Relaxed structures: amorphous PTaO5 on GaN

The learned potential PET-MAD made the insulator by melting and quenching. DFT then relaxed each cell, the stacks only partly.

A periodic stack with two interfaces, and hydrogen caps where the channel is cut (Ga120H18N120O89P16Ta16), relaxed in r2SCAN:
379
Lattice="9.5674 5.5237 0 -9.5674 5.5237 0 0 0 47.4681" pbc="T T T"
Ga -1.626 2.767 0.045
Ga 1.579 2.782 0.024
Ga -1.594 8.337 0.025
Ga 1.656 8.327 0.013
Ga 6.385 5.491 0.058
Ga 4.784 8.277 0.131
Ga -0.052 5.538 0.263
N 4.76 4.518 0.53
N -7.903 4.674 0.523
N -0.002 1.85 0.618
N -1.636 4.622 0.623
N 1.591 4.646 0.59
N -3.117 7.357 0.61
N 0.028 7.408 0.586
N -4.727 4.578 0.651
N 8.002 4.621 0.724
N 6.363 7.325 0.673
N 3.182 7.361 0.737
N 3.105 1.901 0.753
Ga -7.957 4.625 2.545
Ga 4.78 4.579 2.548
Ga 0.001 1.839 2.581
Ga 3.182 1.847 2.64
Ga -4.765 4.609 2.578
Ga -1.628 4.603 2.578
Ga 1.606 4.601 2.604
Ga 7.977 4.606 2.627
Ga -3.18 7.349 2.554
Ga 0.001 7.387 2.607
Ga 3.19 7.366 2.638
Ga 6.375 7.358 2.612
N 0 0 3.237
N -4.784 2.762 3.237
N -1.595 2.762 3.237
N 1.595 2.762 3.237
N 4.784 2.762 3.237
N -6.378 5.524 3.237
N -3.189 5.524 3.237
N 0 5.524 3.237
N 3.189 5.524 3.237
N 6.378 5.524 3.237
N -1.595 8.286 3.237
N 1.595 8.286 3.237
Ga 0 0 5.194
Ga -4.784 2.762 5.194
Ga -1.595 2.762 5.194
Ga 1.595 2.762 5.194
Ga 4.784 2.762 5.194
Ga -6.378 5.524 5.194
Ga -3.189 5.524 5.194
Ga 0 5.524 5.194
Ga 3.189 5.524 5.194
Ga 6.378 5.524 5.194
Ga -1.595 8.286 5.194
Ga 1.595 8.286 5.194
N -3.189 1.841 5.835
N 0 1.841 5.835
N 3.189 1.841 5.835
N -7.973 4.603 5.835
N -4.784 4.603 5.835
N -1.595 4.603 5.835
N 1.595 4.603 5.835
N 4.784 4.603 5.835
N 7.973 4.603 5.835
N -3.189 7.365 5.835
N 0 7.365 5.835
N 3.189 7.365 5.835
Ga -3.189 1.841 7.792
Ga 0 1.841 7.792
Ga 3.189 1.841 7.792
Ga -7.973 4.603 7.792
Ga -4.784 4.603 7.792
Ga -1.595 4.603 7.792
Ga 1.595 4.603 7.792
Ga 4.784 4.603 7.792
Ga 7.973 4.603 7.792
Ga -3.189 7.365 7.792
Ga 0 7.365 7.792
Ga 3.189 7.365 7.792
N 0 0 8.432
N -4.784 2.762 8.432
N -1.595 2.762 8.432
N 1.595 2.762 8.432
N 4.784 2.762 8.432
N -6.378 5.524 8.432
N -3.189 5.524 8.432
N 0 5.524 8.432
N 3.189 5.524 8.432
N 6.378 5.524 8.432
N -1.595 8.286 8.432
N 1.595 8.286 8.432
Ga 0 0 10.389
Ga -4.784 2.762 10.389
Ga -1.595 2.762 10.389
Ga 1.595 2.762 10.389
Ga 4.784 2.762 10.389
Ga -6.378 5.524 10.389
Ga -3.189 5.524 10.389
Ga 0 5.524 10.389
Ga 3.189 5.524 10.389
Ga 6.378 5.524 10.389
Ga -1.595 8.286 10.389
Ga 1.595 8.286 10.389
N -3.189 1.841 11.029
N 0 1.841 11.029
N 3.189 1.841 11.029
N -7.973 4.603 11.029
N -4.784 4.603 11.029
N -1.595 4.603 11.029
N 1.595 4.603 11.029
N 4.784 4.603 11.029
N 7.973 4.603 11.029
N -3.189 7.365 11.029
N 0 7.365 11.029
N 3.189 7.365 11.029
H -3.189 1.841 12.049
H 0 1.841 12.049
H 3.189 1.841 12.049
H -7.973 4.603 12.049
H -1.595 4.603 12.049
H 4.784 4.603 12.049
H -3.189 7.365 12.049
H 0 7.365 12.049
H 3.189 7.365 12.049
H -3.189 1.841 16.009
H 0 1.841 16.009
H 3.189 1.841 16.009
H -7.973 4.603 16.009
H -1.595 4.603 16.009
H 4.784 4.603 16.009
H -3.189 7.365 16.009
H 0 7.365 16.009
H 3.189 7.365 16.009
N -3.189 1.841 17.029
N 0 1.841 17.029
N 3.189 1.841 17.029
N -7.973 4.603 17.029
N -4.784 4.603 17.029
N -1.595 4.603 17.029
N 1.595 4.603 17.029
N 4.784 4.603 17.029
N 7.973 4.603 17.029
N -3.189 7.365 17.029
N 0 7.365 17.029
N 3.189 7.365 17.029
Ga 0 0 17.669
Ga -4.784 2.762 17.669
Ga -1.595 2.762 17.669
Ga 1.595 2.762 17.669
Ga 4.784 2.762 17.669
Ga -6.378 5.524 17.669
Ga -3.189 5.524 17.669
Ga 0 5.524 17.669
Ga 3.189 5.524 17.669
Ga 6.378 5.524 17.669
Ga -1.595 8.286 17.669
Ga 1.595 8.286 17.669
N 0 0 19.626
N -4.784 2.762 19.626
N -1.595 2.762 19.626
N 1.595 2.762 19.626
N 4.784 2.762 19.626
N -6.378 5.524 19.626
N -3.189 5.524 19.626
N 0 5.524 19.626
N 3.189 5.524 19.626
N 6.378 5.524 19.626
N -1.595 8.286 19.626
N 1.595 8.286 19.626
Ga -3.189 1.841 20.266
Ga 0 1.841 20.266
Ga 3.189 1.841 20.266
Ga -7.973 4.603 20.266
Ga -4.784 4.603 20.266
Ga -1.595 4.603 20.266
Ga 1.595 4.603 20.266
Ga 4.784 4.603 20.266
Ga 7.973 4.603 20.266
Ga -3.189 7.365 20.266
Ga 0 7.365 20.266
Ga 3.189 7.365 20.266
N -3.189 1.841 22.223
N 0 1.841 22.223
N 3.189 1.841 22.223
N -7.973 4.603 22.223
N -4.784 4.603 22.223
N -1.595 4.603 22.223
N 1.595 4.603 22.223
N 4.784 4.603 22.223
N 7.973 4.603 22.223
N -3.189 7.365 22.223
N 0 7.365 22.223
N 3.189 7.365 22.223
Ga 0 0 22.863
Ga -4.784 2.762 22.863
Ga -1.595 2.762 22.863
Ga 1.595 2.762 22.863
Ga 4.784 2.762 22.863
Ga -6.378 5.524 22.863
Ga -3.189 5.524 22.863
Ga 0 5.524 22.863
Ga 3.189 5.524 22.863
Ga 6.378 5.524 22.863
Ga -1.595 8.286 22.863
Ga 1.595 8.286 22.863
N 0 0 24.82
N -4.784 2.762 24.82
N -1.595 2.762 24.82
N 1.595 2.762 24.82
N 4.784 2.762 24.82
N -6.378 5.524 24.82
N -3.189 5.524 24.82
N 0 5.524 24.82
N 3.189 5.524 24.82
N 6.378 5.524 24.82
N -1.595 8.286 24.82
N 1.595 8.286 24.82
Ga -4.784 4.605 25.444
Ga 4.797 4.601 25.422
Ga -3.194 1.845 25.478
Ga -0.006 1.841 25.479
Ga 3.188 1.843 25.459
Ga -1.6 4.613 25.487
Ga 1.598 4.592 25.477
Ga -3.193 7.369 25.49
Ga 0.009 7.365 25.494
Ga 3.169 7.376 25.46
Ga -1.588 10.119 25.484
Ga 1.591 10.115 25.472
N 4.835 4.61 27.322
N -0.038 1.844 27.439
N -3.217 1.858 27.444
N -4.794 4.595 27.362
N -1.616 4.641 27.448
N 1.631 4.554 27.449
N 0.01 7.337 27.444
N -6.383 7.359 27.394
N 3.116 7.38 27.393
N -1.571 10.091 27.448
N 1.581 10.106 27.406
N -3.22 7.378 27.46
Ga 3.241 5.542 27.926
Ga 4.746 2.802 28.024
Ga -6.368 5.5 27.981
Ga 6.388 5.524 28.042
Ga 4.725 8.285 28.011
Ga 1.592 2.711 28.087
Ga -1.625 2.791 28.073
Ga -3.246 5.528 28.084
Ga 0.022 5.5 28.074
Ga -1.594 8.234 28.092
Ga -0.001 11.033 28.057
Ga 1.56 8.305 28.188
O 3.908 5.708 29.647
O 4.102 8.556 29.696
O 4.328 3.205 29.793
O 6.739 5.543 29.828
O -3.857 5.608 29.808
O -6.719 5.653 29.786
O 1.479 2.235 29.936
O -1.698 3.07 29.881
O 0.304 5.249 29.861
O -9.26 5.564 29.942
O -1.5 7.94 29.919
O 1.098 8.468 30.015
P -7.963 6.295 30.374
P 3.967 4.473 30.57
O 2.545 4.364 31.103
Ta -0.294 8.365 31.245
P 4.294 8.426 31.222
P -4.018 5.569 31.348
O -3.84 2.267 31.415
Ta 0.857 5.087 31.622
Ta -1.976 3.097 31.688
O -5.107 4.422 31.699
O 4.931 4.718 31.714
Ta 6.767 5.489 31.675
O -2.708 4.889 31.86
O -7.827 6.061 31.915
O 3.222 7.745 31.949
O -1.671 9.602 31.925
O -1.476 1.292 31.997
O -0.085 6.693 32.022
O -4.373 6.819 32.001
O -0.225 3.745 32.257
O 2.765 2.647 32.95
P 2.223 1.337 33.245
O 1.811 5.348 33.441
O 6.149 5.999 33.594
O 0.108 8.783 33.573
O -2.803 2.957 33.832
O 0.861 1.289 34.008
O -6.448 5.916 34.105
P 6.726 7.119 34.449
O -1.368 1.162 34.822
P 1.419 5.008 34.838
O -0.153 5.379 34.921
P -0.304 8.62 34.992
O 1.465 3.54 35.239
O -1.565 7.739 35.242
Ta 0.313 1.978 35.727
O -0.632 9.954 35.725
O -5.542 4.078 35.825
O 2.184 5.773 35.897
O 6.152 6.875 35.908
O 0.803 7.957 35.852
Ta -5.967 5.97 36.03
O -4.559 7.167 36.064
P -0.881 5.038 36.303
O -2.286 5.577 36.307
O 1.957 1.262 36.407
O -0.863 3.515 36.397
O 6.424 3.899 36.453
Ta 7.506 5.52 36.553
Ta -2.797 7.572 36.775
O -0.545 1.074 37.151
O -0.031 5.731 37.366
Ta 1.602 7.026 37.385
O 3.519 7.041 37.482
Ta -5.734 3.405 37.567
O 1.948 8.877 37.92
O -5.817 5.428 37.958
O -1.606 8.24 38.199
O 7.322 5.283 38.423
O -3.479 6.544 38.41
O -4.303 3.609 38.747
O 1.341 6.657 39.282
Ta -1.318 9.566 39.541
Ta -4.219 5.376 39.605
O 0.233 10.801 39.564
O -2.499 4.29 40.2
O 1.166 2.065 40.329
O -5.576 6.63 40.416
O -0.607 5.864 40.525
O -0.137 8.284 40.488
P 0.6 6.926 40.618
P 0.497 0.724 40.718
O 7.127 4.419 40.953
O -5.318 4.135 41.132
P -1.924 5.321 41.178
O -3.071 6.342 41.164
O -0.841 0.942 41.433
O 3.053 3.83 41.397
O 5.642 7.046 41.531
Ta 2.786 1.798 41.578
O -7.96 5.685 41.649
O 1.44 6.771 41.803
Ta -4.916 2.878 42.348
Ta 7.033 5.924 42.323
O -1.532 4.772 42.538
P 3.838 3.953 42.739
O 4.149 2.436 42.938
O 4.986 4.893 42.886
O 1.516 2.185 43.248
O -2.125 1.827 43.4
O -3.779 3.728 43.479
O 7.773 4.623 43.635
O 3.366 7.667 43.653
O 2.694 4.303 43.832
P 1.512 3.295 44.276
Ta -1.934 3.759 44.284
O 0.18 4.025 44.365
P 7.896 4.594 45.162
P 3.257 7.542 45.182
O -2.47 5.114 45.448
O 9.18 5.318 45.631
O 1.951 8.222 45.642
O -1.625 8.649 45.65
O -1.709 2.608 45.73
O 1.939 2.797 45.667
O 6.623 5.281 45.708
O 3.261 6.075 45.655
O 4.485 8.272 45.768
O -4.942 6.528 46.282
Ga -3.325 5.604 47.08
Ga -4.811 8.08 47.435
Ga -0.01 0.014 47.452
Ga 3.211 5.567 47.462
Ga -6.205 5.653 47.456

A periodic stack with two interfaces, and hydrogen caps where the channel is cut (Ga120H18N120O89P16Ta16), relaxed in r2SCAN:
379
Lattice="9.5674 5.5237 0 -9.5674 5.5237 0 0 0 46.8774" pbc="T T T"
Ga 3.201 5.479 0.003
Ga 4.778 8.278 0.017
Ga 0.026 0.032 0.118
Ga 0.021 5.534 0.098
Ga 6.412 5.461 0.101
Ga -4.761 8.222 0.098
Ga -1.596 8.292 0.215
N -4.778 4.628 0.544
N -6.423 7.328 0.549
N 3.15 7.364 0.534
N -0.005 1.9 0.604
N -1.577 4.565 0.617
N 1.607 10.083 0.63
N 1.614 4.593 0.677
N 4.803 4.553 0.669
N -3.167 7.32 0.731
N 6.346 7.32 0.666
N 0 7.38 0.723
N -1.545 10.15 0.752
Ga 3.169 1.829 2.542
Ga -4.785 4.62 2.537
Ga 3.174 7.368 2.544
Ga 0.002 1.863 2.571
Ga -1.595 4.599 2.574
Ga 1.6 4.594 2.596
Ga 4.784 4.596 2.61
Ga -3.187 7.35 2.637
Ga 0.012 7.372 2.63
Ga 6.376 7.362 2.606
Ga 1.604 10.112 2.571
Ga 7.982 4.611 2.657
N 0 0 3.237
N -4.784 2.762 3.237
N -1.595 2.762 3.237
N 1.595 2.762 3.237
N 4.784 2.762 3.237
N -6.378 5.524 3.237
N -3.189 5.524 3.237
N 0 5.524 3.237
N 3.189 5.524 3.237
N 6.378 5.524 3.237
N -1.595 8.286 3.237
N 1.595 8.286 3.237
Ga 0 0 5.194
Ga -4.784 2.762 5.194
Ga -1.595 2.762 5.194
Ga 1.595 2.762 5.194
Ga 4.784 2.762 5.194
Ga -6.378 5.524 5.194
Ga -3.189 5.524 5.194
Ga 0 5.524 5.194
Ga 3.189 5.524 5.194
Ga 6.378 5.524 5.194
Ga -1.595 8.286 5.194
Ga 1.595 8.286 5.194
N -3.189 1.841 5.835
N 0 1.841 5.835
N 3.189 1.841 5.835
N -7.973 4.603 5.835
N -4.784 4.603 5.835
N -1.595 4.603 5.835
N 1.595 4.603 5.835
N 4.784 4.603 5.835
N 7.973 4.603 5.835
N -3.189 7.365 5.835
N 0 7.365 5.835
N 3.189 7.365 5.835
Ga -3.189 1.841 7.791
Ga 0 1.841 7.791
Ga 3.189 1.841 7.791
Ga -7.973 4.603 7.791
Ga -4.784 4.603 7.791
Ga -1.595 4.603 7.791
Ga 1.595 4.603 7.791
Ga 4.784 4.603 7.791
Ga 7.973 4.603 7.791
Ga -3.189 7.365 7.791
Ga 0 7.365 7.791
Ga 3.189 7.365 7.791
N 0 0 8.432
N -4.784 2.762 8.432
N -1.595 2.762 8.432
N 1.595 2.762 8.432
N 4.784 2.762 8.432
N -6.378 5.524 8.432
N -3.189 5.524 8.432
N 0 5.524 8.432
N 3.189 5.524 8.432
N 6.378 5.524 8.432
N -1.595 8.286 8.432
N 1.595 8.286 8.432
Ga 0 0 10.389
Ga -4.784 2.762 10.389
Ga -1.595 2.762 10.389
Ga 1.595 2.762 10.389
Ga 4.784 2.762 10.389
Ga -6.378 5.524 10.389
Ga -3.189 5.524 10.389
Ga 0 5.524 10.389
Ga 3.189 5.524 10.389
Ga 6.378 5.524 10.389
Ga -1.595 8.286 10.389
Ga 1.595 8.286 10.389
N -3.189 1.841 11.029
N 0 1.841 11.029
N 3.189 1.841 11.029
N -7.973 4.603 11.029
N -4.784 4.603 11.029
N -1.595 4.603 11.029
N 1.595 4.603 11.029
N 4.784 4.603 11.029
N 7.973 4.603 11.029
N -3.189 7.365 11.029
N 0 7.365 11.029
N 3.189 7.365 11.029
H -3.189 1.841 12.049
H 0 1.841 12.049
H 3.189 1.841 12.049
H -7.973 4.603 12.049
H -1.595 4.603 12.049
H 4.784 4.603 12.049
H -3.189 7.365 12.049
H 0 7.365 12.049
H 3.189 7.365 12.049
H -3.189 1.841 16.009
H 0 1.841 16.009
H 3.189 1.841 16.009
H -7.973 4.603 16.009
H -1.595 4.603 16.009
H 4.784 4.603 16.009
H -3.189 7.365 16.009
H 0 7.365 16.009
H 3.189 7.365 16.009
N -3.189 1.841 17.029
N 0 1.841 17.029
N 3.189 1.841 17.029
N -7.973 4.603 17.029
N -4.784 4.603 17.029
N -1.595 4.603 17.029
N 1.595 4.603 17.029
N 4.784 4.603 17.029
N 7.973 4.603 17.029
N -3.189 7.365 17.029
N 0 7.365 17.029
N 3.189 7.365 17.029
Ga 0 0 17.669
Ga -4.784 2.762 17.669
Ga -1.595 2.762 17.669
Ga 1.595 2.762 17.669
Ga 4.784 2.762 17.669
Ga -6.378 5.524 17.669
Ga -3.189 5.524 17.669
Ga 0 5.524 17.669
Ga 3.189 5.524 17.669
Ga 6.378 5.524 17.669
Ga -1.595 8.286 17.669
Ga 1.595 8.286 17.669
N 0 0 19.626
N -4.784 2.762 19.626
N -1.595 2.762 19.626
N 1.595 2.762 19.626
N 4.784 2.762 19.626
N -6.378 5.524 19.626
N -3.189 5.524 19.626
N 0 5.524 19.626
N 3.189 5.524 19.626
N 6.378 5.524 19.626
N -1.595 8.286 19.626
N 1.595 8.286 19.626
Ga -3.189 1.841 20.266
Ga 0 1.841 20.266
Ga 3.189 1.841 20.266
Ga -7.973 4.603 20.266
Ga -4.784 4.603 20.266
Ga -1.595 4.603 20.266
Ga 1.595 4.603 20.266
Ga 4.784 4.603 20.266
Ga 7.973 4.603 20.266
Ga -3.189 7.365 20.266
Ga 0 7.365 20.266
Ga 3.189 7.365 20.266
N -3.189 1.841 22.223
N 0 1.841 22.223
N 3.189 1.841 22.223
N -7.973 4.603 22.223
N -4.784 4.603 22.223
N -1.595 4.603 22.223
N 1.595 4.603 22.223
N 4.784 4.603 22.223
N 7.973 4.603 22.223
N -3.189 7.365 22.223
N 0 7.365 22.223
N 3.189 7.365 22.223
Ga 0 0 22.863
Ga -4.784 2.762 22.863
Ga -1.595 2.762 22.863
Ga 1.595 2.762 22.863
Ga 4.784 2.762 22.863
Ga -6.378 5.524 22.863
Ga -3.189 5.524 22.863
Ga 0 5.524 22.863
Ga 3.189 5.524 22.863
Ga 6.378 5.524 22.863
Ga -1.595 8.286 22.863
Ga 1.595 8.286 22.863
N 0 0 24.82
N -4.784 2.762 24.82
N -1.595 2.762 24.82
N 1.595 2.762 24.82
N 4.784 2.762 24.82
N -6.378 5.524 24.82
N -3.189 5.524 24.82
N 0 5.524 24.82
N 3.189 5.524 24.82
N 6.378 5.524 24.82
N -1.595 8.286 24.82
N 1.595 8.286 24.82
Ga -0.005 1.842 25.444
Ga -3.186 7.362 25.44
Ga 3.187 7.355 25.449
Ga -3.18 1.856 25.475
Ga -7.978 4.617 25.451
Ga -4.792 4.604 25.458
Ga -1.59 4.593 25.468
Ga 1.593 4.62 25.501
Ga 4.782 4.607 25.472
Ga 7.982 4.617 25.463
Ga -6.377 7.358 25.465
Ga -0.014 7.362 25.469
N -3.167 1.895 27.444
N 0.009 1.867 27.356
N -7.997 4.643 27.376
N -4.815 4.602 27.402
N -1.593 4.578 27.405
N 4.793 4.605 27.433
N 7.999 4.667 27.419
N 3.167 7.34 27.38
N -6.372 7.363 27.43
N -3.183 7.35 27.372
N -0.066 7.38 27.434
N 1.585 4.66 27.504
Ga 1.557 8.305 27.937
Ga 1.601 2.783 27.988
Ga -3.204 5.499 27.984
Ga 6.394 5.559 28.032
Ga -4.77 8.266 27.995
Ga -1.647 8.347 28.016
Ga 4.755 8.281 27.997
Ga 0.029 0.057 28.074
Ga -1.538 2.769 28.107
Ga -6.404 5.519 28.085
Ga -0.067 5.548 28.125
Ga 3.214 5.541 28.138
O 1.538 8.436 29.73
O 1.488 2.622 29.817
O -3.14 5.335 29.797
O 6.206 5.904 29.824
O -4.594 8.062 29.834
O 4.354 8.127 29.82
O -2.182 8.845 29.76
O 0.127 0.474 29.918
O -6.478 5.182 29.89
O -0.51 5.635 29.92
O -1.038 2.695 29.968
O 3.516 5.498 30.004
P 0.25 1.933 30.43
P -3.361 8.446 30.66
Ta 3.016 9.036 30.714
Ta 4.939 5.819 31.137
Ta -1.911 5.622 31.157
O -2.865 7.283 31.524
O 5.754 4.07 31.602
O 0.476 1.962 31.954
O 2.277 7.661 32.004
O -5.176 4.036 32.138
O 5.71 7.408 32.052
O -2.634 4.108 32.196
O 1.331 4.443 32.38
O -0.515 6.448 32.385
P -3.92 3.325 32.619
Ta 1.265 6.327 32.809
O 3.781 5.51 32.931
O 3.377 2.233 33.459
Ta 1.432 2.895 33.524
O -3.804 6.982 33.996
O -3.925 3.221 34.116
O 0.59 9.78 34.202
P -4.931 7.831 34.337
P 3.81 5.027 34.431
O 1.441 1.098 34.463
O -0.148 3.182 34.51
O 4.937 3.867 34.452
O 1.255 7.005 34.531
O 2.451 4.269 34.662
P -9.009 5.527 35.08
O -0.808 0.645 35.356
O 4.109 6.066 35.412
O 3.333 8.796 35.48
Ta 1.509 8.567 35.674
O -5.32 7.563 35.936
Ta -1.322 2.558 35.951
O -2.377 4.077 36.01
Ta -4.272 3.28 36.094
O -0.856 8.326 36.108
O -3.049 1.775 36.212
O -8.374 4.943 36.374
O -4.64 5.248 36.499
P -4.465 6.667 36.919
O -3.002 7.148 36.87
O 1.521 7.675 37.303
P -1.643 7.967 37.321
O -0.14 2.673 37.439
O -4.921 2.846 37.803
O -2.264 9.136 38.09
O -5.147 6.862 38.318
O -0.872 7.081 38.285
O -2.763 5.016 38.654
O 2.59 2.986 38.794
O 0.907 5.007 38.917
O 5.588 5.862 38.935
Ta 1.056 6.923 38.991
Ta 0.527 3.184 39.099
O 8.279 5.983 39.232
P 3.86 2.413 39.417
O 2.891 6.863 39.412
Ta 4.729 7.364 39.425
Ta 7.141 4.783 39.679
O 1.015 8.88 39.736
O 4.965 3.286 39.823
O -1.107 3.544 39.925
P -2.53 4.305 39.916
O -3.501 3.103 40.089
O 0.882 1.653 40.287
O -6.233 7.012 40.634
O 0.16 6.97 40.828
O -1.226 9.135 40.822
P 0.165 8.529 40.973
O -2.509 5.15 41.182
P 1.921 1.711 41.433
O 6.439 5.454 41.423
O 4.553 7.124 41.416
O 1.832 3.115 41.982
P 5.265 6.033 42.204
O 0.874 8.769 42.333
O -7.847 6.068 42.386
O 4.303 4.986 42.63
O 1.885 5.837 42.887
O -3.971 6.545 42.992
O -1.361 7.142 43.043
O -3.172 3.551 43.103
Ta -2.269 5.39 43.174
O 3.849 2.685 43.343
O -0.469 4.917 43.282
O 5.963 6.691 43.455
O -3.281 8.895 43.468
O -1.034 10.051 43.474
Ta 0.395 6.728 43.611
Ta 2.655 4.253 43.707
P -4.35 7.762 43.78
Ta 1.194 10.307 43.969
P -3.339 2.531 44.201
P -2.113 9.525 44.364
O 1.192 8.519 44.823
O 1.645 3.227 44.932
O -6.79 5.147 44.887
O -2.069 2.377 45.037
O -4.587 2.769 45.048
O -2.644 5.38 45.028
O 3.471 5.15 45.108
O 0.27 0.241 45.186
O 6.708 5.033 45.207
O 0.555 6.086 45.323
O -4.396 7.545 45.285
O -1.581 8.404 45.267
Ga 1.584 2.813 46.741
Ga -6.416 5.477 46.72
Ga 1.508 8.261 46.736
Ga -3.139 5.54 46.776
Ga -1.647 2.725 46.852
